Relaxed structures: P2/c InTaO4(110) on Pca21 HfO2(110)

1 cell of InTaO4(110) on 1 of HfO2(110), with [001] along [001]; the film is strained by −2.1% and −4.2% in the plane and +3.7% along its normal. The learned potential PET-MAD placed the film on the substrate, for up to three pairs of terminations. DFT then relaxed up to 6 Å on each side of the interface, with the rest of the substrate held and the rest of the film rigid, and the same atoms of each slab alone.

The interface (20 Hf, 10 In, 80 O and 10 Ta atoms), relaxed in r2SCAN+rVV10:
120
Lattice="5.0371 0 0 0 7.2403 0 0 0 50.4" pbc="T T F"
O 2.795 5.448 6.615
Hf 2.341 3.586 7.381
O 1.345 1.646 7.502
O 3.802 1.599 7.499
Hf 2.594 7.216 7.549
O 0.573 4.338 7.661
O 1.236 6.777 9.002
Hf 0.006 1.331 9.125
O 3.14 4.017 9.086
O 3.785 6.713 9.156
Hf 0.004 5.002 9.442
O 0.665 3.06 9.963
O 3.188 1.602 10.318
Hf 2.492 6.926 10.9
Hf 2.506 3.368 11.031
O 0.689 0.696 11.208
O 1.266 5.207 11.154
O 3.778 5.075 11.256
O 3.213 0.195 12.705
O 1.261 3.036 12.669
O 3.779 2.921 12.78
Hf 0.003 4.745 12.925
Hf 0.003 1.247 13.053
O 0.694 6.545 13.559
O 3.213 5.05 13.992
Hf 2.522 3.107 14.498
Hf 2.522 6.85 14.625
O 1.261 1.434 14.771
O 0.694 4.16 14.846
O 3.779 1.319 14.881
O 3.213 3.668 16.322
O 1.261 6.509 16.287
O 3.779 6.394 16.397
Hf 0.003 0.978 16.542
Hf 0.003 4.721 16.67
O 0.694 2.778 17.176
O 3.213 1.283 17.609
Hf 2.522 6.581 18.115
Hf 2.522 3.083 18.242
O 1.261 4.907 18.388
O 0.694 0.393 18.463
O 3.779 4.792 18.498
O 1.253 2.755 19.896
O 3.199 7.136 19.945
O 3.774 2.618 20.038
Hf 0.002 4.449 20.167
Hf 5.028 0.935 20.278
O 0.697 6.242 20.779
O 3.238 4.758 21.25
Hf 2.512 2.8 21.738
Hf 2.488 6.527 21.888
O 1.234 1.157 21.962
O 0.757 3.915 22.108
O 3.757 0.963 22.157
O 3.33 3.289 23.519
O 1.211 6.336 23.517
O 3.781 6.068 23.731
Hf 5.002 0.685 23.786
Hf 0.027 4.436 23.926
O 0.869 2.404 24.35
O 3.308 1.088 25.042
O 1.509 4.564 25.335
Ta 2.507 2.814 25.412
In 2.503 6.36 25.443
O 4.047 3.933 25.835
O 0.642 0.123 25.91
O 1.79 2.59 27.145
O 3.476 6.354 27.293
Ta 0.06 0.094 27.715
In 0.047 3.724 27.675
O 4.279 1.772 27.93
O 0.998 5.51 28.021
O 1.615 0.436 28.895
O 3.392 4.183 28.934
In 2.609 2.219 29.205
Ta 2.574 5.859 29.196
O 4.17 6.876 29.633
O 0.828 3.224 29.833
O 1.849 5.766 30.911
O 3.533 2.121 31.099
In 0.066 6.737 31.542
Ta 0.106 3.091 31.554
O 4.339 4.777 31.806
O 1.047 1.272 31.855
O 1.682 3.456 32.725
O 3.427 7.193 32.775
Ta 2.619 1.637 33.028
In 2.66 5.233 33.038
O 4.234 2.605 33.48
O 0.881 6.206 33.674
O 1.914 1.506 34.756
O 3.597 5.101 34.944
In 0.131 2.478 35.387
Ta 0.171 6.072 35.4
O 4.403 0.517 35.652
O 1.111 4.252 35.7
O 3.491 2.933 36.62
O 1.746 6.436 36.57
In 2.724 0.973 36.884
Ta 2.683 4.618 36.873
O 4.298 5.586 37.325
O 0.945 1.946 37.519
O 1.933 4.506 38.586
O 3.67 0.853 38.779
Ta 0.23 1.829 39.238
In 0.155 5.489 39.234
O 4.425 3.501 39.469
O 1.154 0.007 39.586
O 1.822 2.208 40.37
O 3.517 5.961 40.431
In 2.702 4.029 40.646
Ta 2.761 0.428 40.725
O 4.413 1.344 41.222
O 0.848 4.826 41.349
O 2.174 0.338 42.454
O 3.336 4.149 42.614
Ta 0.018 4.566 42.997
In 0.321 0.963 43.09
O 0.551 2.907 43.748
O 5.021 6.277 43.796

The strained slab of P2/c InTaO4(110) alone (10 In, 40 O and 10 Ta atoms), relaxed in r2SCAN+rVV10:
60
Lattice="5.0371 0 0 0 7.2403 0 0 0 33.6" pbc="T T F"
O 2.793 1.433 7.2
O 2.221 4.804 7.261
In 2.474 6.747 7.908
Ta 2.752 3.141 8.008
O 4.473 3.557 8.39
O 0.617 0.126 8.546
O 1.936 2.877 9.66
O 3.413 6.362 9.791
Ta 0.03 0.042 10.279
In 0.077 3.679 10.359
O 4.305 1.747 10.569
O 0.967 5.499 10.634
O 1.627 0.46 11.432
O 3.402 4.207 11.55
In 2.631 2.22 11.777
Ta 2.554 5.878 11.775
O 4.152 6.859 12.227
O 0.852 3.206 12.428
O 1.844 5.764 13.498
O 3.527 2.119 13.686
Ta 0.101 3.09 14.141
In 0.061 6.736 14.129
O 1.042 1.271 14.442
O 4.333 4.776 14.394
O 1.676 3.454 15.312
O 3.421 7.192 15.362
Ta 2.613 1.636 15.615
In 2.654 5.232 15.626
O 4.228 2.604 16.067
O 0.876 6.205 16.261
O 1.908 1.505 17.343
O 3.592 5.1 17.532
In 0.125 2.476 17.975
Ta 0.165 6.07 17.987
O 4.397 0.516 18.239
O 1.106 4.251 18.288
O 3.486 2.932 19.208
O 1.741 6.435 19.158
In 2.719 0.972 19.471
Ta 2.678 4.617 19.461
O 4.292 5.584 19.913
O 0.94 1.945 20.107
O 1.927 4.504 21.174
O 3.664 0.852 21.366
Ta 0.224 1.828 21.826
In 0.149 5.488 21.822
O 4.419 3.5 22.057
O 1.148 0.005 22.173
O 1.816 2.207 22.957
O 3.511 5.959 23.018
In 2.697 4.028 23.234
Ta 2.756 0.426 23.312
O 4.408 1.343 23.809
O 0.843 4.825 23.937
O 2.169 0.337 25.042
O 3.33 4.147 25.201
Ta 0.013 4.565 25.585
In 0.315 0.962 25.678
O 0.546 2.906 26.335
O 5.016 6.276 26.384

The interface (20 Hf, 10 In, 80 O and 10 Ta atoms), relaxed in r2SCAN+rVV10:
120
Lattice="5.0371 0 0 0 7.2403 0 0 0 50.4" pbc="T T F"
O 1.214 3.314 6.931
O 3.401 0.472 6.963
O 3.82 3.242 7.107
Hf 4.978 1.577 7.408
Hf 0.032 4.904 7.375
O 0.848 6.813 7.454
O 3.265 5.319 8.266
Hf 2.527 3.36 8.684
Hf 2.541 7.155 8.707
O 1.272 1.675 9.033
O 3.815 1.631 9.142
O 0.751 4.509 9.135
O 1.259 6.786 10.508
O 3.223 3.944 10.555
O 3.778 6.698 10.649
Hf 0.021 1.244 10.821
Hf 5.015 5.037 10.968
O 0.703 3.073 11.417
O 3.213 1.577 11.861
Hf 2.522 6.875 12.367
Hf 2.522 3.377 12.495
O 1.261 5.201 12.64
O 0.694 0.687 12.715
O 3.779 5.086 12.751
O 3.213 0.195 14.191
O 1.261 3.036 14.156
O 3.779 2.921 14.266
Hf 0.003 4.745 14.412
Hf 0.003 1.247 14.54
O 0.694 6.545 15.046
O 3.213 5.05 15.478
Hf 2.522 3.107 15.984
Hf 2.522 6.85 16.112
O 1.261 1.434 16.258
O 0.694 4.16 16.333
O 3.779 1.319 16.368
O 3.213 3.668 17.808
O 1.261 6.509 17.773
O 3.779 6.394 17.884
Hf 0.003 0.978 18.029
Hf 0.003 4.721 18.157
O 0.718 2.775 18.643
O 3.286 1.288 19.197
Hf 2.523 6.568 19.627
Hf 2.495 3.072 19.76
O 1.269 4.918 19.836
O 0.745 0.436 19.927
O 3.786 4.739 20.036
O 1.232 2.812 21.377
O 3.208 7.025 21.468
Hf 4.964 0.918 21.7
O 3.744 2.633 21.687
Hf 0.037 4.445 21.662
O 0.759 6.275 22.115
O 3.626 4.82 23.088
O 1.215 1.226 23.271
Hf 2.585 2.78 23.448
Hf 2.332 6.387 23.416
O 1.244 4.293 23.579
O 3.732 0.709 23.74
O 4.122 2.877 24.805
O 0.829 6.628 24.939
Ta 0.077 1.15 25.13
In 4.95 4.728 25.15
O 1.635 2.224 25.493
O 3.171 5.795 25.59
O 4.302 1.015 26.82
O 0.965 4.659 26.982
In 2.539 2.093 27.396
Ta 2.549 5.692 27.369
O 1.748 0.13 27.647
O 3.527 3.876 27.652
O 0.847 2.538 28.645
O 4.118 6.034 28.551
In 0.062 0.574 28.892
Ta 0.039 4.225 28.882
O 1.635 5.226 29.32
O 3.328 1.592 29.522
O 4.342 4.131 30.598
O 0.989 0.486 30.786
Ta 2.599 1.456 31.241
In 2.559 5.102 31.229
O 1.794 3.142 31.493
O 3.54 6.877 31.542
O 4.175 1.821 32.412
O 0.883 5.558 32.462
Ta 0.075 0.002 32.715
In 0.116 3.598 32.725
O 1.689 0.97 33.167
O 3.374 4.571 33.361
O 4.407 7.111 34.443
O 1.053 3.466 34.631
In 2.623 0.843 35.074
Ta 2.664 4.437 35.086
O 1.859 6.123 35.339
O 3.604 2.618 35.387
O 0.947 1.298 36.307
O 4.239 4.801 36.257
Ta 0.139 2.983 36.56
In 0.18 6.579 36.571
O 1.754 3.951 37.012
O 3.438 0.311 37.206
O 4.426 2.871 38.273
O 1.126 6.458 38.465
Ta 2.723 0.194 38.925
In 2.648 3.854 38.921
O 1.881 1.866 39.156
O 3.646 5.612 39.272
O 4.315 0.573 40.056
O 0.973 4.326 40.117
In 0.158 2.394 40.333
Ta 0.217 6.033 40.412
O 1.869 6.949 40.908
O 3.341 3.191 41.036
O 4.667 5.943 42.141
O 0.792 2.513 42.3
Ta 2.511 2.932 42.684
In 2.813 6.568 42.777
O 3.044 1.272 43.435
O 2.477 4.642 43.483
